Relaxed structures from a DFT study of O on Sb's site at the intrinsic stacking fault on (111) in GaSb (F-43m)

They can include metastable forms and reference structures, such as a clean host or a free molecule. Learned potentials proposed many of the starting structures, and made any amorphous part.

A guest at one site (Ga96OSb95, charge +1), relaxed in r2SCAN:
192
Lattice="13.009 -7.5107 0 0 15.0215 0 0 0 28.3559" pbc="T T T"
Sb 6.508 -3.757 2.637
Sb 10.84 -3.751 2.635
Sb 0.003 -0.002 2.631
Sb 4.345 -0.002 2.635
Sb 8.675 -0.002 2.631
Sb 10.84 3.748 2.635
Sb 2.174 3.76 2.635
Sb 6.506 3.753 2.637
Sb 0.003 7.51 2.637
Sb 4.339 7.509 2.631
Sb 8.669 7.509 2.635
Sb 2.174 11.259 2.635
Ga 8.676 -5.009 3.515
Ga 2.174 -1.255 3.501
Ga 6.513 -1.255 3.52
Ga 10.842 -1.247 3.52
Ga 0.003 2.505 3.501
Ga 4.339 2.502 3.514
Ga 8.672 2.498 3.52
Ga 2.173 6.263 3.52
Ga 6.502 6.256 3.52
Ga 10.841 6.256 3.501
Ga 0.003 10.013 3.515
Ga 4.343 10.009 3.52
Sb 8.665 -5.003 6.175
Sb 2.181 -1.259 6.16
Sb 6.517 -1.257 6.18
Sb 10.842 -1.243 6.18
Sb 0.003 2.514 6.16
Sb 4.35 2.508 6.174
Sb 8.667 2.495 6.18
Sb 2.173 6.268 6.18
Sb 6.497 6.254 6.18
Sb 10.833 6.251 6.16
Sb 0.003 10.001 6.175
Sb 4.348 10.006 6.18
Ga 10.843 -6.26 7.01
Ga 4.35 -2.511 7.048
Ga 2.172 1.251 7.009
Ga 0.003 5.018 7.048
Ga 8.665 5 7.048
Ga 0.003 12.516 7.01
Ga 8.688 -2.504 7.076
Ga 6.503 1.24 7.076
Ga 10.837 1.26 7.077
Ga 4.328 5.007 7.076
Ga 2.178 8.771 7.076
Ga 6.513 8.75 7.077
Sb 10.782 -6.226 9.69
Sb 4.356 -2.515 9.702
Sb 8.69 -2.506 9.736
Sb 6.499 1.238 9.736
Sb 2.231 1.285 9.689
Sb 10.836 1.263 9.736
Sb 0.002 5.025 9.702
Sb 4.324 5.005 9.736
Sb 8.657 4.995 9.701
Sb 6.515 8.749 9.736
Sb 2.177 8.774 9.736
Sb 0.002 12.446 9.69
Ga 0.003 -0.001 10.101
Ga 6.522 -3.765 10.607
Ga 10.874 -3.733 10.635
Ga 4.344 -0.039 10.635
Ga 8.675 -0.001 10.629
Ga 6.492 3.745 10.607
Ga 2.141 3.777 10.635
Ga 10.808 3.769 10.635
Ga 0.003 7.527 10.607
Ga 4.339 7.509 10.629
Ga 8.671 7.471 10.635
Ga 2.206 11.279 10.635
Sb 10.953 -3.915 13.296
Sb 6.531 -3.771 13.27
Sb 4.146 -0.017 13.296
Sb 8.674 -0.001 13.296
Sb 2.061 3.595 13.296
Sb 6.483 3.74 13.269
Sb 10.925 3.928 13.296
Sb 0.002 7.536 13.27
Sb 4.339 7.508 13.296
Sb 8.867 7.492 13.296
Sb 2.089 11.438 13.296
O 0.001 15.018 13.892
Ga 11.284 -6.516 14.206
Ga 8.744 -2.579 14.168
Ga 4.356 -2.516 14.159
Ga 1.727 0.994 14.205
Ga 6.408 1.226 14.168
Ga 10.871 1.346 14.167
Ga 4.269 4.931 14.168
Ga 0.002 5.026 14.159
Ga 8.656 4.994 14.16
Ga 6.604 8.736 14.167
Ga 2.142 8.857 14.168
Ga 0.002 13.025 14.206
Sb 4.355 -2.514 16.826
Sb 8.693 -2.518 16.832
Sb 6.488 1.242 16.832
Sb 10.847 1.272 16.832
Sb 0.003 5.024 16.826
Sb 4.322 4.993 16.832
Sb 8.66 4.997 16.827
Sb 2.169 8.783 16.832
Sb 6.528 8.753 16.832
Sb 10.907 -6.297 16.861
Sb 2.108 1.214 16.86
Sb 0.003 12.59 16.861
Ga 6.522 -3.764 17.722
Ga 10.864 -3.764 17.712
Ga 4.323 -0.014 17.712
Ga 8.676 -0.001 17.704
Ga 2.152 3.746 17.712
Ga 6.494 3.746 17.722
Ga 10.842 3.776 17.712
Ga 0.004 7.525 17.722
Ga 4.34 7.51 17.704
Ga 8.693 7.497 17.712
Ga 2.175 11.286 17.712
Ga 0.004 0 17.888
Sb 6.51 -3.759 20.371
Sb 10.848 -3.766 20.369
Sb 4.329 -0.001 20.369
Sb 8.675 -0.002 20.36
Sb 2.166 3.745 20.369
Sb 6.503 3.751 20.372
Sb 10.848 3.762 20.369
Sb 0.002 7.513 20.371
Sb 4.339 7.509 20.36
Sb 8.685 7.509 20.369
Sb 2.165 11.273 20.369
Sb 0.002 -0.002 20.497
Ga 6.505 -1.251 21.246
Ga 10.843 -1.256 21.246
Ga 8.678 2.503 21.246
Ga 2.172 6.254 21.246
Ga 6.51 6.259 21.246
Ga 4.336 10.014 21.246
Ga 8.678 -5.01 21.257
Ga 2.188 -1.263 21.295
Ga 0.003 2.521 21.295
Ga 4.336 2.5 21.257
Ga 10.827 6.248 21.295
Ga 0.003 10.016 21.257
Sb 8.675 -5.009 23.911
Sb 2.179 -1.259 23.941
Sb 6.506 -1.253 23.904
Sb 10.843 -1.254 23.904
Sb 0.002 2.512 23.941
Sb 4.338 2.501 23.912
Sb 8.676 2.502 23.904
Sb 2.171 6.257 23.904
Sb 6.507 6.258 23.904
Sb 10.834 6.252 23.941
Sb 0.002 10.013 23.911
Sb 4.338 10.013 23.904
Ga 10.84 -6.259 24.805
Ga 4.349 -2.511 24.805
Ga 8.675 -2.504 24.789
Ga 6.509 1.25 24.789
Ga 10.842 1.249 24.789
Ga 2.174 1.252 24.805
Ga 0.003 5.017 24.805
Ga 4.339 5.007 24.789
Ga 8.665 5 24.805
Ga 2.172 8.76 24.789
Ga 6.506 8.76 24.789
Ga 0.003 12.513 24.805
Sb 8.674 -2.504 27.446
Sb 10.843 1.249 27.446
Sb 6.508 1.25 27.446
Sb 4.34 5.007 27.446
Sb 2.171 8.759 27.446
Sb 6.505 8.761 27.446
Sb 10.841 -6.259 27.459
Sb 4.344 -2.508 27.459
Sb 2.173 1.252 27.459
Sb 0.003 5.012 27.459
Sb 8.67 5.002 27.459
Sb 0.003 12.513 27.459
Ga 6.512 -3.76 28.336
Ga 10.842 -3.752 28.334
Ga 0.003 -0.001 28.331
Ga 4.344 -0.002 28.333
Ga 8.676 -0.002 28.329
Ga 10.841 3.75 28.333
Ga 2.173 3.758 28.334
Ga 6.503 3.751 28.336
Ga 0.003 7.515 28.336
Ga 4.339 7.509 28.329
Ga 8.671 7.509 28.333
Ga 2.174 11.261 28.334

A guest at one site (Ga96OSb95, charge +1), relaxed in r2SCAN:
192
Lattice="13.009 -7.5107 0 0 15.0215 0 0 0 28.3559" pbc="T T T"
Sb 6.505 -3.756 2.631
Sb 10.836 -3.752 2.623
Sb 4.339 -0.001 2.629
Sb 8.674 0 2.632
Sb 2.168 3.758 2.629
Sb 6.51 3.758 2.623
Sb 10.841 3.754 2.631
Sb -0.001 7.512 2.631
Sb 4.338 7.512 2.632
Sb 8.672 7.511 2.631
Sb 13.007 7.51 2.629
Sb 2.168 11.261 2.623
Ga 8.673 -5.006 3.513
Ga 13.006 -5.005 3.501
Ga 6.507 -1.252 3.51
Ga 10.841 -1.251 3.513
Ga 4.341 2.506 3.501
Ga 8.674 2.505 3.513
Ga 2.169 6.262 3.51
Ga 6.506 6.26 3.513
Ga 10.84 6.258 3.51
Ga 0.001 10.014 3.513
Ga 4.337 10.014 3.513
Ga 2.169 13.766 3.501
Sb 8.669 -5.004 6.171
Sb 13.004 -5.004 6.159
Sb 6.506 -1.252 6.166
Sb 10.837 -1.25 6.171
Sb 4.342 2.507 6.159
Sb 8.677 2.507 6.171
Sb 2.169 6.26 6.166
Sb 6.509 6.261 6.171
Sb 10.84 6.259 6.166
Sb 0.001 10.01 6.171
Sb 4.336 10.01 6.171
Sb 2.169 13.764 6.159
Ga 10.839 -6.259 7.041
Ga 4.339 -2.506 7.041
Ga 2.169 1.252 7.016
Ga 6.509 1.252 7.041
Ga 0 5.01 7.041
Ga 4.339 5.011 7.041
Ga -0.001 12.516 7.041
Ga 8.671 -2.502 7.057
Ga 10.842 1.252 7.061
Ga 8.676 5.009 7.057
Ga 2.169 8.76 7.057
Ga 6.505 8.763 7.061
Sb 10.831 -6.253 9.697
Sb 8.664 -2.498 9.715
Sb 12.999 -2.498 9.698
Sb 2.168 1.252 9.677
Sb 6.515 1.257 9.697
Sb 10.841 1.252 9.721
Sb 4.346 5.013 9.697
Sb 8.682 5.012 9.715
Sb 2.168 8.753 9.715
Sb 6.505 8.763 9.721
Sb 0 12.507 9.697
Sb 4.337 12.507 9.698
Ga 4.343 -0.003 10.546
Ga 2.169 3.763 10.546
Ga 13.004 7.508 10.546
Ga 10.836 -3.752 10.583
Ga 8.671 0.004 10.611
Ga 13.008 -0.003 10.611
Ga 6.511 3.759 10.583
Ga 10.846 3.756 10.611
Ga 4.339 7.507 10.611
Ga 8.676 7.515 10.611
Ga 2.169 11.26 10.583
Ga 6.501 11.267 10.611
Sb 4.404 -0.039 13.242
Sb 2.168 3.833 13.242
Sb 12.942 7.472 13.242
Sb 10.822 -3.745 13.254
Sb 8.664 0.011 13.288
Sb 13.004 -0.014 13.288
Sb 6.523 3.766 13.253
Sb 10.855 3.758 13.288
Sb 4.341 7.497 13.288
Sb 8.682 7.522 13.288
Sb 2.168 11.245 13.254
Sb 6.49 11.269 13.288
Ga 2.168 1.251 13.621
Ga 10.833 -6.22 14.193
Ga 8.657 -2.496 14.169
Ga 12.97 -2.518 14.193
Ga 6.511 1.291 14.193
Ga 10.84 1.251 14.179
Ga 4.374 4.993 14.193
Ga 8.686 5.015 14.168
Ga 2.167 8.745 14.169
Ga 6.504 8.762 14.179
Ga 0.03 12.491 14.193
Ga 4.305 12.491 14.193
Sb 8.654 -2.492 16.832
Sb 10.841 1.253 16.843
Sb 8.692 5.018 16.832
Sb 2.169 8.741 16.832
Sb 6.506 8.762 16.843
Sb 11.03 -6.246 16.852
Sb 4.231 -2.348 16.852
Sb 6.318 1.266 16.851
Sb 0.082 4.838 16.852
Sb 4.255 4.838 16.851
Sb 0.106 12.675 16.852
O 2.17 1.253 17.459
Ga 6.439 -3.688 17.716
Ga 10.831 -3.749 17.718
Ga 8.582 0.025 17.715
Ga 6.517 3.762 17.719
Ga 10.909 3.824 17.716
Ga 0.026 7.42 17.716
Ga 4.312 7.419 17.715
Ga 8.766 7.535 17.716
Ga 2.169 11.254 17.718
Ga 0.44 0.254 17.751
Ga 3.901 0.254 17.753
Ga 2.17 3.251 17.752
Sb 10.846 -3.759 20.373
Sb 0.054 0.031 20.387
Sb 4.281 0.031 20.389
Sb 8.663 0.009 20.364
Sb 13.005 -0.014 20.364
Sb 2.168 3.692 20.389
Sb 6.499 3.752 20.373
Sb 10.854 3.758 20.364
Sb 4.34 7.497 20.364
Sb 8.682 7.521 20.364
Sb 2.168 11.272 20.373
Sb 6.491 11.269 20.364
Ga 6.487 -1.242 21.215
Ga 2.168 6.239 21.215
Ga 10.857 6.268 21.215
Ga 8.672 -4.997 21.251
Ga 13.002 -5.004 21.315
Ga 10.833 -1.257 21.25
Ga 4.344 2.508 21.315
Ga 8.673 2.513 21.251
Ga 6.513 6.254 21.251
Ga 0.009 10.009 21.251
Ga 4.328 10.009 21.25
Ga 2.167 13.761 21.314
Sb 8.666 -5.003 23.905
Sb 6.487 -1.242 23.883
Sb 10.834 -1.249 23.905
Sb 8.679 2.508 23.905
Sb 2.168 6.239 23.883
Sb 6.511 6.262 23.905
Sb 10.858 6.269 23.882
Sb 0.001 10.007 23.905
Sb 4.335 10.007 23.905
Sb 13.002 -5.003 23.952
Sb 4.343 2.508 23.952
Sb 2.168 13.762 23.952
Ga 8.66 -2.496 24.777
Ga 13.005 -2.493 24.799
Ga 2.168 1.252 24.813
Ga 6.516 1.25 24.8
Ga 10.841 1.252 24.792
Ga 4.341 5.018 24.8
Ga 8.686 5.015 24.776
Ga 13.002 4.998 24.799
Ga 2.168 8.747 24.777
Ga 6.505 8.763 24.792
Ga 10.83 8.761 24.799
Ga 4.344 12.509 24.799
Sb 8.665 -2.499 27.436
Sb 10.841 1.252 27.446
Sb 8.68 5.011 27.436
Sb 2.168 8.754 27.436
Sb 6.504 8.762 27.446
Sb 4.341 -2.508 27.451
Sb 6.511 1.25 27.451
Sb 2.168 1.252 27.462
Sb -0.001 5.013 27.451
Sb 4.338 5.013 27.451
Sb 13.004 5.003 27.451
Sb 10.835 8.761 27.451
Ga 6.508 -3.758 28.333
Ga 10.835 -3.752 28.32
Ga 4.34 -0.002 28.331
Ga 8.677 -0.001 28.333
Ga 2.169 3.76 28.331
Ga 6.511 3.759 28.32
Ga 10.838 3.753 28.333
Ga 0 7.515 28.333
Ga 4.337 7.515 28.333
Ga 8.67 7.51 28.333
Ga 13.006 7.509 28.33
Ga 2.169 11.259 28.32

A guest at one site (Ga96OSb95, charge +1), relaxed in r2SCAN:
192
Lattice="13.009 -7.5107 0 0 15.0215 0 0 0 28.3559" pbc="T T T"
Sb 6.51 -3.755 2.643
Sb 10.837 -3.75 2.624
Sb -0.001 0.002 2.633
Sb 4.335 0 2.639
Sb 8.674 -0.001 2.642
Sb 2.165 3.757 2.639
Sb 6.501 3.756 2.636
Sb 10.84 3.758 2.642
Sb 0.001 7.519 2.643
Sb 4.334 7.516 2.641
Sb 8.673 7.512 2.642
Sb 2.169 11.264 2.624
Ga 8.683 -5.007 3.532
Ga 13.004 -5.003 3.517
Ga 6.505 -1.25 3.523
Ga 10.847 -1.252 3.527
Ga 4.335 2.505 3.523
Ga 8.67 2.504 3.524
Ga 2.168 6.262 3.524
Ga 6.501 6.26 3.524
Ga 10.845 6.263 3.523
Ga 0.003 10.026 3.531
Ga 4.338 10.023 3.527
Ga 2.167 13.767 3.517
Sb 8.699 -5.007 6.195
Sb 2.177 -1.247 6.18
Sb 6.514 -1.247 6.181
Sb 10.86 -1.249 6.188
Sb 0.006 2.512 6.18
Sb 4.345 2.511 6.183
Sb 8.677 2.507 6.185
Sb 2.175 6.268 6.181
Sb 6.507 6.264 6.184
Sb 10.853 6.269 6.182
Sb 0.012 10.041 6.195
Sb 4.346 10.032 6.188
Ga 10.871 -6.262 7.098
Ga 4.347 -2.483 7.084
Ga 8.686 -2.497 7.06
Ga 2.175 1.258 7.052
Ga 6.508 1.252 7.073
Ga 10.856 1.262 7.057
Ga 0.021 5.01 7.084
Ga 4.337 5.013 7.073
Ga 8.685 5.016 7.053
Ga 2.179 8.774 7.06
Ga 6.518 8.773 7.057
Ga 0.01 12.549 7.098
Sb 4.346 -2.469 9.75
Sb 8.688 -2.492 9.714
Sb 2.185 1.264 9.72
Sb 6.511 1.258 9.735
Sb 10.864 1.266 9.711
Sb 4.343 5.014 9.735
Sb 8.697 5.024 9.705
Sb 2.183 8.775 9.714
Sb 6.526 8.78 9.712
Sb 10.892 -6.263 9.771
Sb 0.032 5.003 9.75
Sb 0.02 12.569 9.771
Ga 6.517 -3.737 10.603
Ga 10.853 -3.746 10.605
Ga 8.696 0.014 10.59
Ga 6.532 3.774 10.579
Ga 10.862 3.771 10.6
Ga 0.02 7.517 10.603
Ga 4.357 7.528 10.59
Ga 8.694 7.525 10.6
Ga 2.18 11.276 10.605
Ga 4.328 0.042 10.662
Ga 2.198 3.732 10.662
Ga 0.075 0.046 10.75
Sb 6.535 3.776 13.241
Sb 10.856 -3.75 13.274
Sb 6.524 -3.73 13.275
Sb 8.722 0.015 13.258
Sb 10.862 3.781 13.271
Sb 0.029 7.519 13.275
Sb 8.703 7.52 13.271
Sb 4.372 7.55 13.258
Sb 2.178 11.281 13.274
Sb 4.365 0.038 13.372
Sb 2.213 3.765 13.372
Sb 0.173 0.102 13.497
Ga 10.879 -6.263 14.15
Ga 6.574 1.282 14.14
Ga 4.395 5.056 14.14
Ga 0.014 12.556 14.149
Ga 4.344 -2.5 14.167
Ga 8.694 -2.485 14.158
Ga 10.877 1.27 14.157
Ga 0.005 5.016 14.167
Ga 8.688 5.019 14.154
Ga 2.192 8.775 14.157
Ga 6.536 8.788 14.157
Ga 2.396 1.386 14.636
O 2.732 1.579 16.607
Sb 8.662 -2.507 16.824
Sb 4.24 -2.326 16.815
Sb 10.842 1.177 16.822
Sb 6.497 1.307 16.795
Sb 0.104 4.839 16.815
Sb 13.005 4.916 16.818
Sb 4.377 4.977 16.795
Sb 8.693 5.022 16.824
Sb 2.158 8.759 16.824
Sb 6.438 8.805 16.822
Sb 10.758 8.808 16.818
Ga 4.085 0.362 17.467
Ga 2.353 3.361 17.467
Ga 6.432 -3.668 17.711
Ga 10.852 -3.723 17.745
Ga 8.629 -0.016 17.725
Ga 10.811 3.688 17.74
Ga 6.544 3.781 17.723
Ga 0.037 7.408 17.711
Ga 4.299 7.485 17.725
Ga 8.598 7.523 17.74
Ga 2.199 11.263 17.745
Ga 12.553 7.249 17.889
Sb 4.228 0.069 20.203
Sb 2.172 3.63 20.203
Sb 10.814 -3.759 20.383
Sb 8.635 -0.007 20.367
Sb 12.986 -0.036 20.356
Sb 6.48 3.744 20.373
Sb 10.814 3.72 20.385
Sb 4.309 7.485 20.367
Sb 8.626 7.51 20.384
Sb 12.971 7.491 20.445
Sb 2.149 11.249 20.383
Sb 6.46 11.268 20.356
Ga 12.999 -4.991 21.24
Ga 6.411 -1.223 21.157
Ga 2.144 6.168 21.157
Ga 2.175 13.757 21.24
Ga 10.808 -1.257 21.262
Ga 4.309 2.49 21.265
Ga 8.636 2.489 21.271
Ga 12.994 2.473 21.256
Ga 6.471 6.238 21.27
Ga 10.767 6.219 21.277
Ga 4.313 9.992 21.262
Ga 8.636 10.02 21.256
Sb 6.448 -1.239 23.842
Sb 2.148 6.207 23.842
Sb 13 -5.013 23.897
Sb 10.817 -1.256 23.912
Sb 4.32 2.497 23.913
Sb 8.652 2.492 23.921
Sb 12.994 2.484 23.907
Sb 10.816 6.247 23.926
Sb 6.482 6.251 23.92
Sb 4.319 10 23.912
Sb 8.646 10.015 23.907
Sb 2.157 13.769 23.898
Ga 8.625 -2.49 24.76
Ga 12.991 -2.511 24.789
Ga 2.155 1.247 24.797
Ga 6.482 1.239 24.796
Ga 10.823 1.245 24.804
Ga 4.312 4.999 24.795
Ga 8.646 4.994 24.808
Ga 13 4.995 24.783
Ga 2.154 8.719 24.76
Ga 6.488 8.755 24.804
Ga 10.824 8.765 24.783
Ga 4.319 12.51 24.789
Sb 8.648 -2.498 27.427
Sb 12.999 -2.505 27.446
Sb 13.001 5.003 27.442
Sb 2.159 8.742 27.426
Sb 10.831 8.761 27.442
Sb 4.329 12.513 27.446
Sb 2.158 1.248 27.451
Sb 6.492 1.244 27.451
Sb 10.832 1.248 27.457
Sb 4.321 5.004 27.451
Sb 8.662 5.003 27.461
Sb 6.495 8.76 27.457
Ga 10.823 -3.751 28.317
Ga 4.325 -0.005 28.338
Ga 8.663 -0.004 28.34
Ga 13.002 -0.002 28.34
Ga 6.491 3.75 28.334
Ga 2.156 3.752 28.338
Ga 10.835 3.753 28.339
Ga 4.327 7.508 28.339
Ga 8.665 7.51 28.34
Ga 13 7.508 28.331
Ga 2.161 11.252 28.316
Ga 6.498 11.264 28.34

A guest at one site (Ga96OSb95, charge +1), relaxed in r2SCAN:
192
Lattice="13.009 -7.5107 0 0 15.0215 0 0 0 28.3559" pbc="T T T"
Sb 6.503 -3.754 2.646
Sb 10.842 -3.756 2.64
Sb 4.335 0.001 2.637
Sb 8.671 0 2.646
Sb 2.169 3.756 2.643
Sb 6.506 3.759 2.628
Sb 10.833 3.754 2.646
Sb 0 7.515 2.645
Sb 4.333 7.518 2.647
Sb 8.669 7.508 2.645
Sb 2.165 11.263 2.628
Sb 0 15.02 2.642
Ga 8.674 -5.008 3.528
Ga 10.843 -1.252 3.528
Ga 6.5 -1.249 3.527
Ga 0 2.504 3.527
Ga 4.34 2.506 3.521
Ga 8.661 2.503 3.535
Ga 13.006 2.511 3.53
Ga 2.167 6.261 3.527
Ga 6.497 6.258 3.53
Ga 10.839 6.259 3.527
Ga 4.332 10.025 3.535
Ga 2.168 13.766 3.521
Sb 8.668 -5.005 6.188
Sb 12.999 -5.001 6.187
Sb 6.491 -1.244 6.186
Sb 10.837 -1.248 6.188
Sb 4.329 2.511 6.184
Sb 8.645 2.503 6.198
Sb 12.998 2.52 6.192
Sb 2.16 6.267 6.185
Sb 6.485 6.261 6.192
Sb 10.83 6.262 6.185
Sb 4.323 10.039 6.198
Sb 2.158 13.773 6.184
Ga 4.326 -2.474 7.102
Ga 8.661 -2.496 7.057
Ga 6.475 1.247 7.102
Ga 2.16 1.257 7.056
Ga 10.827 1.261 7.06
Ga 0 5.012 7.077
Ga 4.315 5.008 7.088
Ga 8.659 5.012 7.064
Ga 12.998 5.026 7.088
Ga 2.157 8.773 7.064
Ga 6.49 8.771 7.06
Ga 10.837 8.761 7.077
Sb 10.833 -6.254 9.739
Sb 8.647 -2.488 9.709
Sb 13.001 -2.499 9.739
Sb 2.15 1.262 9.725
Sb 10.818 1.267 9.715
Sb 8.655 5.017 9.717
Sb 2.151 8.773 9.717
Sb 6.48 8.774 9.715
Sb 4.315 -2.455 9.774
Sb 6.452 1.246 9.774
Sb 4.303 5.001 9.753
Sb 12.997 5.04 9.754
Ga 6.483 -3.742 10.604
Ga 10.812 -3.738 10.583
Ga 8.651 0.013 10.604
Ga 12.988 0.015 10.594
Ga 6.492 3.763 10.609
Ga 10.827 3.772 10.606
Ga 4.316 7.515 10.606
Ga 8.65 7.523 10.594
Ga 2.156 11.274 10.609
Ga 0.008 0.04 10.667
Ga 2.138 3.73 10.666
Ga 4.262 0.044 10.753
Sb 10.808 -3.736 13.245
Sb 6.482 -3.732 13.275
Sb 8.641 0.008 13.275
Sb 12.971 0.038 13.262
Sb 6.488 3.759 13.278
Sb 10.82 3.78 13.278
Sb 4.304 7.517 13.278
Sb 8.621 7.525 13.262
Sb 2.157 11.279 13.278
Sb 12.978 -7.474 13.376
Sb 2.122 3.764 13.376
Sb 4.162 0.101 13.499
Ga 12.947 -2.456 14.144
Ga 10.768 8.792 14.144
Ga 4.32 -2.466 14.153
Ga 8.654 -2.494 14.159
Ga 6.463 1.247 14.152
Ga 10.805 1.277 14.161
Ga 4.329 5.015 14.171
Ga 8.649 5.025 14.161
Ga 12.998 5.009 14.171
Ga 2.139 8.774 14.161
Ga 6.464 8.779 14.161
Ga 1.936 1.386 14.64
O 1.605 1.578 16.611
Sb 10.848 -6.206 16.799
Sb 8.65 -2.49 16.829
Sb 12.967 -2.535 16.799
Sb 6.586 1.297 16.821
Sb 10.905 1.294 16.826
Sb 4.231 4.838 16.819
Sb 8.682 5.002 16.827
Sb 6.502 8.686 16.826
Sb 2.177 8.758 16.828
Sb 4.339 12.425 16.821
Sb 0.094 12.695 16.82
Ga 0.251 0.36 17.471
Ga 1.983 3.36 17.471
Ga 10.8 -3.731 17.727
Ga 8.746 0.012 17.743
Ga 6.493 3.787 17.749
Ga 10.912 3.842 17.715
Ga 4.298 7.407 17.715
Ga 0.036 7.484 17.728
Ga 8.715 7.493 17.729
Ga 6.533 11.197 17.744
Ga 2.135 11.262 17.748
Ga 4.794 -0.264 17.894
Sb 0.105 0.068 20.206
Sb 2.161 3.629 20.207
Sb 10.862 -3.768 20.377
Sb 4.371 -0.02 20.448
Sb 8.715 -0.003 20.388
Sb 6.529 3.751 20.387
Sb 10.882 3.756 20.36
Sb 0.024 7.484 20.371
Sb 4.355 7.474 20.36
Sb 8.707 7.503 20.371
Sb 2.184 11.247 20.387
Sb 6.527 11.23 20.388
Ga 4.344 2.52 21.243
Ga 2.19 6.167 21.161
Ga 10.931 6.286 21.161
Ga 2.158 13.756 21.243
Ga 8.707 -5.023 21.274
Ga 6.575 -1.292 21.28
Ga 10.872 -1.273 21.274
Ga 0.025 2.488 21.269
Ga 8.707 2.508 21.26
Ga 6.535 6.253 21.266
Ga 0.021 9.991 21.266
Ga 4.35 9.983 21.26
Sb 2.185 6.206 23.846
Sb 10.894 6.27 23.846
Sb 2.176 -1.253 23.901
Sb 6.527 -1.265 23.929
Sb 10.86 -1.262 23.924
Sb 0.013 2.496 23.917
Sb 4.342 2.497 23.901
Sb 8.696 2.503 23.911
Sb 6.525 6.254 23.915
Sb 0.014 9.998 23.915
Sb 4.348 9.994 23.911
Sb 8.69 10.002 23.924
Ga 8.697 -2.518 24.812
Ga 2.179 1.246 24.8
Ga 10.855 1.242 24.807
Ga 6.519 1.253 24.787
Ga 0.022 4.997 24.799
Ga 4.352 4.999 24.792
Ga 8.717 5.019 24.764
Ga 2.18 8.718 24.764
Ga 10.86 8.748 24.799
Ga 6.519 8.755 24.807
Ga 0.015 12.509 24.792
Ga 4.343 12.505 24.786
Sb 6.512 1.249 27.445
Sb 4.343 5.005 27.45
Sb 8.694 5.012 27.43
Sb 2.175 8.741 27.43
Sb 0.005 12.512 27.449
Sb 4.342 12.512 27.445
Sb 8.681 -2.509 27.465
Sb 2.176 1.247 27.454
Sb 10.848 1.248 27.461
Sb 0.012 5.003 27.455
Sb 6.511 8.758 27.461
Sb 10.85 8.753 27.455
Ga 6.508 -3.759 28.343
Ga 10.853 -3.762 28.338
Ga 0.009 -0.006 28.342
Ga 4.344 -0.004 28.335
Ga 8.678 -0.001 28.343
Ga 2.178 3.751 28.342
Ga 6.52 3.758 28.32
Ga 10.846 3.753 28.343
Ga 0.008 7.507 28.343
Ga 4.341 7.508 28.343
Ga 8.68 7.506 28.343
Ga 2.174 11.251 28.32
